Relaxed crystal structures

ScAl2MoO6 (P-3m1), relaxed in r2SCAN+U:
{"group": "P-3m1", "cell": {"a": 3.208, "c": 11.741}, "sites": [["Mo", "1a", 0, 0, 0], ["Sc", "1b", 0, 0, 0.5], ["Al", "2d", "1/3", "2/3", 0.254], ["O", "2c", 0, 0, 0.2545], ["O", "2d", "1/3", "2/3", 0.0927], ["O", "2d", "1/3", "2/3", 0.413]]}

GaMoO3 (R3m), relaxed in r2SCAN+U:
{"group": "R3m", "cell": {"a": 3.271, "c": 18.115}, "sites": [["Mo", "3a", 0, 0, 0], ["Ga", "3a", 0, 0, 0.5002], ["O", "3a", 0, 0, 0.3906], ["O", "3a", 0, 0, 0.6094], ["O", "3a", 0, 0, 0.1664]]}

ScAl2MoO6 (R-3m), relaxed in r2SCAN+U:
{"group": "R-3m", "cell": {"a": 3.178, "c": 35.955}, "sites": [["Mo", "3a", 0, 0, 0], ["Sc", "3b", 0, 0, 0.5], ["Al", "6c", 0, 0, 0.2497], ["O", "6c", 0, 0, 0.0836], ["O", "6c", 0, 0, 0.3025], ["O", "6c", 0, 0, 0.1963]]}

Al2CrMoO6 (P-3m1), relaxed in r2SCAN+U:
{"group": "P-3m1", "cell": {"a": 3.128, "c": 11.826}, "sites": [["Mo", "1a", 0, 0, 0], ["Cr", "1b", 0, 0, 0.5], ["Al", "2d", "1/3", "2/3", 0.2579], ["O", "2c", 0, 0, 0.2578], ["O", "2d", "1/3", "2/3", 0.0963], ["O", "2d", "1/3", "2/3", 0.4191]]}

AlMoO3 (Cm), relaxed in HSE06:
{"group": "Cm", "cell": {"a": 5.255, "b": 3.241, "c": 6.251, "beta": 105.01}, "sites": [["Al", "2a", 0, 0, 0], ["Mo", "2a", 0.4911, 0, 0.5014], ["O", "2a", 0.0882, 0, 0.3171], ["O", "2a", 0.3427, 0, 0.0004], ["O", "2a", 0.8939, 0, 0.6847]]}
